Relaxed structures from a DFT study of these cases:
- Al in place of one Ni atom 0.3 Å below the Ni/Si-terminated NiSi(111) surface; axes b < a < c
- Al in place of one Ni atom 0.5 Å below the Ni/Si-terminated NiSi(111) surface; axes b < a < c
- Al in place of one Ni atom 1.7 Å below the Ni/Si-terminated NiSi(111) surface; axes b < a < c
- Al in place of one Ni atom 4.0 Å below the Ni/Si-terminated NiSi(111) surface; axes b < a < c

They can include metastable forms, forms that only their symmetry keeps from distorting, and reference structures, such as a clean host or a free molecule. Many lattices were held, and may come from another functional. Learned potentials proposed many of the starting structures, and made any amorphous part.

A slab (1 Al, 35 Ni and 40 Si atoms), relaxed in rev-vdW-DF2 with the first 26 atoms held:
76
Lattice="10.154 0 0 -0.47 7.5943 0 0 0 24.3" pbc="T T F"
Si 8.977 0.833 5.5
Si 3.665 4.63 5.5
Ni 1.128 0.699 5.714
Ni 5.97 4.496 5.714
Si 5.958 2.223 5.849
Si 0.646 6.02 5.849
Si 3.379 1.497 5.925
Si 8.221 5.294 5.925
Ni 8.209 3.022 6.06
Ni 2.897 6.819 6.06
Si 0.36 2.887 6.274
Si 5.202 6.684 6.274
Ni 7.278 0.711 7.01
Ni 1.966 4.508 7.01
Ni 4.285 3.147 7.279
Ni 9.127 6.944 7.279
Si 1.049 0.97 8.015
Si 5.891 4.768 8.015
Ni 3.354 0.836 8.229
Ni 8.196 4.633 8.229
Si 5.605 1.635 8.44
Si 8.184 2.361 8.365
Si 0.293 5.432 8.44
Si 2.872 6.158 8.365
Ni 0.281 3.159 8.575
Ni 5.123 6.956 8.575
Si 2.586 3.021 8.767
Si 7.425 6.812 8.773
Ni 9.5 0.851 9.54
Ni 4.192 4.647 9.557
Ni 6.479 3.29 9.822
Ni 1.186 7.094 9.802
Si 3.25 1.143 10.516
Si 8.067 4.934 10.524
Ni 0.239 4.797 10.73
Ni 5.562 1.005 10.778
Si 7.811 1.773 10.931
Si 0.212 2.526 10.874
Si 2.498 5.57 10.937
Si 5.073 6.312 10.897
Ni 2.463 3.301 11.078
Ni 7.306 7.094 11.088
Si 9.624 6.972 11.3
Si 4.779 3.183 11.369
Ni 1.532 1.004 12.015
Ni 6.379 4.799 12.083
Ni 8.671 3.449 12.26
Ni 3.381 7.254 12.267
Si 0.13 5.086 13.03
Si 5.408 1.294 13.108
Ni 7.721 1.135 13.202
Ni 2.432 4.931 13.217
Si 9.979 1.929 13.417
Si 2.395 2.669 13.394
Si 7.221 6.484 13.425
Si 4.666 5.726 13.471
Ni 9.507 7.258 13.594
Ni 4.678 3.449 13.707
Si 1.677 7.113 13.758
Si 7.019 3.305 13.894
Ni 8.56 4.973 14.48
Ni 3.678 1.17 14.572
Ni 0.662 3.602 14.788
Ni 5.497 7.402 14.862
Si 7.572 1.263 15.595
Si 2.149 5.192 15.604
Ni 9.861 1.36 15.674
Ni 4.519 5.181 15.702
Si 9.281 6.69 15.939
Ni 1.31 7.387 15.94
Si 1.889 2.064 16.004
Si 6.903 5.926 15.975
Si 4.037 3.012 16.089
Si 8.911 3.395 16.176
Si 3.593 7.197 16.279
Al 6.399 3.511 16.538

A slab (1 Al, 35 Ni and 40 Si atoms), relaxed in rev-vdW-DF2 with the first 26 atoms held:
76
Lattice="10.154 0 0 -0.47 7.5943 0 0 0 24.3" pbc="T T F"
Si 8.977 0.833 5.5
Si 3.665 4.63 5.5
Ni 1.128 0.699 5.714
Ni 5.97 4.496 5.714
Si 5.958 2.223 5.849
Si 0.646 6.02 5.849
Si 3.379 1.497 5.925
Si 8.221 5.294 5.925
Ni 8.209 3.022 6.06
Ni 2.897 6.819 6.06
Si 0.36 2.887 6.274
Si 5.202 6.684 6.274
Ni 7.278 0.711 7.01
Ni 1.966 4.508 7.01
Ni 4.285 3.147 7.279
Ni 9.127 6.944 7.279
Si 1.049 0.97 8.015
Si 5.891 4.768 8.015
Ni 3.354 0.836 8.229
Ni 8.196 4.633 8.229
Si 5.605 1.635 8.44
Si 8.184 2.361 8.365
Si 0.293 5.432 8.44
Si 2.872 6.158 8.365
Ni 0.281 3.159 8.575
Ni 5.123 6.956 8.575
Si 2.587 3.025 8.774
Si 7.429 6.819 8.778
Ni 4.199 4.646 9.548
Ni 9.502 0.848 9.555
Ni 6.503 3.291 9.811
Ni 1.168 7.092 9.816
Si 3.232 1.143 10.512
Si 8.091 4.942 10.517
Ni 5.553 1 10.732
Ni 0.253 4.806 10.761
Si 0.217 2.528 10.878
Si 2.512 5.576 10.917
Si 5.076 6.32 10.873
Si 7.8 1.758 10.967
Ni 2.475 3.303 11.096
Ni 7.312 7.098 11.104
Si 4.792 3.169 11.313
Si 9.627 6.982 11.371
Ni 1.535 1.023 12.043
Ni 6.384 4.814 12.043
Ni 3.397 7.259 12.246
Ni 8.669 3.454 12.253
Si 5.46 1.275 13.062
Si 0.103 5.058 13.087
Ni 2.418 4.932 13.188
Ni 7.78 1.142 13.333
Si 10.001 1.969 13.41
Si 2.368 2.685 13.447
Si 4.663 5.721 13.437
Si 7.276 6.488 13.416
Ni 4.652 3.448 13.594
Si 1.702 7.104 13.749
Ni 9.549 7.263 13.715
Si 6.978 3.29 13.796
Ni 3.71 1.158 14.512
Ni 8.512 4.926 14.52
Ni 5.479 7.38 14.832
Ni 0.627 3.555 14.957
Si 2.225 5.168 15.535
Si 7.323 1.414 15.72
Ni 4.536 5.143 15.672
Al 9.853 1.174 15.867
Si 6.792 5.862 15.91
Ni 1.316 7.44 15.925
Si 4.477 2.895 15.967
Ni 6.637 3.611 15.996
Si 2.165 2.116 16.069
Si -0.218 5.788 16.143
Si 3.611 7.181 16.261
Si 8.893 3.659 16.597

A slab (1 Al, 35 Ni and 40 Si atoms), relaxed in rev-vdW-DF2 with the first 26 atoms held:
76
Lattice="10.154 0 0 -0.47 7.5943 0 0 0 24.3" pbc="T T F"
Si 8.977 0.833 5.5
Si 3.665 4.63 5.5
Ni 1.128 0.699 5.714
Ni 5.97 4.496 5.714
Si 5.958 2.223 5.849
Si 0.646 6.02 5.849
Si 3.379 1.497 5.925
Si 8.221 5.294 5.925
Ni 8.209 3.022 6.06
Ni 2.897 6.819 6.06
Si 0.36 2.887 6.274
Si 5.202 6.684 6.274
Ni 7.278 0.711 7.01
Ni 1.966 4.508 7.01
Ni 4.285 3.147 7.279
Ni 9.127 6.944 7.279
Si 1.049 0.97 8.015
Si 5.891 4.768 8.015
Ni 3.354 0.836 8.229
Ni 8.196 4.633 8.229
Si 5.605 1.635 8.44
Si 8.184 2.361 8.365
Si 0.293 5.432 8.44
Si 2.872 6.158 8.365
Ni 0.281 3.159 8.575
Ni 5.123 6.956 8.575
Si 2.585 3.025 8.777
Si 7.427 6.82 8.774
Ni 9.506 0.85 9.549
Ni 4.198 4.644 9.556
Ni 6.493 3.29 9.82
Ni 1.184 7.096 9.802
Si 3.241 1.137 10.528
Si 8.083 4.934 10.519
Ni 5.555 0.993 10.725
Ni 0.252 4.798 10.747
Si 7.82 1.767 10.946
Si 0.227 2.522 10.884
Si 2.513 5.581 10.933
Si 5.066 6.316 10.894
Ni 2.475 3.305 11.1
Ni 7.321 7.094 11.1
Si 9.64 6.977 11.312
Si 4.788 3.175 11.355
Ni 1.551 1.031 12.054
Ni 6.375 4.813 12.051
Ni 8.688 3.458 12.26
Ni 3.394 7.256 12.307
Si 5.554 1.266 13.004
Si 0.118 5.043 13.069
Ni 2.45 4.936 13.216
Ni 7.806 1.135 13.26
Si 7.254 6.459 13.424
Si 10.009 1.979 13.492
Si 2.386 2.699 13.451
Si 4.681 5.715 13.522
Ni 9.496 7.27 13.592
Ni 4.678 3.403 13.679
Si 1.6 7.037 13.719
Si 7.009 3.311 13.804
Ni 8.591 4.966 14.577
Al 3.871 1.026 14.754
Ni 0.748 3.65 14.905
Ni 5.58 7.401 14.883
Si 2.314 5.236 15.6
Si 7.57 1.383 15.655
Ni 9.947 1.354 15.707
Ni 4.679 5.217 15.78
Si 9.409 6.708 15.949
Ni 1.487 7.446 15.938
Ni 6.728 3.625 15.996
Si 6.954 5.92 16.014
Si 2.01 2.163 16.092
Si 4.502 3.075 16.198
Si 8.996 3.363 16.292
Si 3.707 7.027 16.731

A slab (1 Al, 35 Ni and 40 Si atoms), relaxed in rev-vdW-DF2 with the first 26 atoms held:
76
Lattice="10.154 0 0 -0.47 7.5943 0 0 0 24.3" pbc="T T F"
Si 8.977 0.833 5.5
Si 3.665 4.63 5.5
Ni 1.128 0.699 5.714
Ni 5.97 4.496 5.714
Si 5.958 2.223 5.849
Si 0.646 6.02 5.849
Si 3.379 1.497 5.925
Si 8.221 5.294 5.925
Ni 8.209 3.022 6.06
Ni 2.897 6.819 6.06
Si 0.36 2.887 6.274
Si 5.202 6.684 6.274
Ni 7.278 0.711 7.01
Ni 1.966 4.508 7.01
Ni 4.285 3.147 7.279
Ni 9.127 6.944 7.279
Si 1.049 0.97 8.015
Si 5.891 4.768 8.015
Ni 3.354 0.836 8.229
Ni 8.196 4.633 8.229
Si 5.605 1.635 8.44
Si 8.184 2.361 8.365
Si 0.293 5.432 8.44
Si 2.872 6.158 8.365
Ni 0.281 3.159 8.575
Ni 5.123 6.956 8.575
Si 2.581 3.019 8.772
Si 7.423 6.817 8.769
Ni 9.5 0.85 9.546
Ni 4.19 4.639 9.536
Ni 6.484 3.295 9.802
Ni 1.185 7.094 9.818
Si 3.238 1.147 10.523
Si 8.063 4.946 10.527
Ni 0.23 4.791 10.733
Ni 5.558 1.009 10.784
Si 7.809 1.776 10.923
Si 0.217 2.515 10.895
Si 2.484 5.537 10.932
Si 5.039 6.319 10.883
Ni 2.449 3.286 11.092
Ni 7.289 7.097 11.088
Si 4.778 3.189 11.313
Si 9.624 6.974 11.317
Ni 1.548 1.032 12.077
Ni 6.355 4.842 12.055
Ni 3.335 7.232 12.225
Ni 8.675 3.462 12.256
Si 5.273 1.242 13.138
Si 0.118 5.065 13.061
Ni 7.663 1.142 13.174
Ni 2.419 4.903 13.253
Si 7.196 6.5 13.429
Si 9.93 1.925 13.452
Si 2.513 2.61 13.506
Si 4.612 5.78 13.526
Ni 4.672 3.495 13.567
Ni 9.488 7.249 13.599
Si 6.961 3.309 13.761
Si 1.668 7.126 13.761
Ni 8.52 4.983 14.508
Ni 0.667 3.58 14.809
Ni 5.469 7.459 14.938
Si 7.567 1.397 15.573
Al 4.847 2.155 15.632
Si 2.144 5.197 15.627
Ni 9.902 1.363 15.697
Ni 4.532 5.14 15.795
Si 2.081 1.96 15.894
Ni 1.267 7.319 15.937
Ni 6.736 3.62 15.95
Si 6.845 5.891 16.02
Si 9.2 6.722 15.987
Si 8.982 3.393 16.225
Si 3.518 7.239 16.21
Si 3.324 3.621 17.187

A slab (1 Al, 35 Ni and 40 Si atoms), relaxed in rev-vdW-DF2 with the first 26 atoms held:
76
Lattice="10.154 0 0 -0.47 7.5943 0 0 0 24.3" pbc="T T F"
Si 8.977 0.833 5.5
Si 3.665 4.63 5.5
Ni 1.128 0.699 5.714
Ni 5.97 4.496 5.714
Si 5.958 2.223 5.849
Si 0.646 6.02 5.849
Si 3.379 1.497 5.925
Si 8.221 5.294 5.925
Ni 8.209 3.022 6.06
Ni 2.897 6.819 6.06
Si 0.36 2.887 6.274
Si 5.202 6.684 6.274
Ni 7.278 0.711 7.01
Ni 1.966 4.508 7.01
Ni 4.285 3.147 7.279
Ni 9.127 6.944 7.279
Si 1.049 0.97 8.015
Si 5.891 4.768 8.015
Ni 3.354 0.836 8.229
Ni 8.196 4.633 8.229
Si 5.605 1.635 8.44
Si 8.184 2.361 8.365
Si 0.293 5.432 8.44
Si 2.872 6.158 8.365
Ni 0.281 3.159 8.575
Ni 5.123 6.956 8.575
Si 2.592 3.028 8.788
Si 7.418 6.846 8.768
Ni 9.512 0.828 9.545
Ni 4.197 4.654 9.562
Ni 6.514 3.302 9.821
Ni 1.18 7.082 9.818
Si 8.049 5.025 10.442
Si 3.256 1.134 10.522
Ni 5.567 1.002 10.759
Si 0.322 2.468 10.832
Ni 0.212 4.774 10.829
Si 7.813 1.72 10.89
Si 5.075 6.316 10.909
Si 2.505 5.583 10.97
Ni 2.503 3.311 11.125
Ni 7.318 7.098 11.136
Si 4.823 3.19 11.332
Si 9.647 6.968 11.352
Ni 1.585 1.002 12.068
Ni 6.437 4.83 12.096
Ni 3.417 7.272 12.287
Al 8.697 3.557 12.37
Si 5.478 1.294 13.095
Si 0.285 5.192 13.186
Ni 7.788 1.231 13.274
Ni 2.523 4.953 13.279
Si 2.445 2.678 13.454
Si 4.727 5.79 13.518
Si 7.282 6.525 13.466
Si -0.032 1.892 13.582
Ni 4.658 3.494 13.609
Ni 9.546 7.265 13.652
Si 1.757 7.161 13.838
Si 6.884 3.331 13.994
Ni 3.796 1.196 14.611
Ni 8.613 4.982 14.571
Ni 0.772 3.627 14.917
Ni 5.636 7.429 14.918
Si 7.621 1.411 15.702
Si 2.297 5.192 15.689
Ni 9.992 1.393 15.814
Ni 4.666 5.188 15.751
Si 4.531 2.957 16.012
Si 9.366 6.751 16.021
Ni 1.433 7.416 16.027
Si 2.12 2.114 16.072
Si 6.96 5.919 16.082
Ni 6.75 3.636 16.158
Si 9.03 3.415 16.329
Si 3.71 7.191 16.302
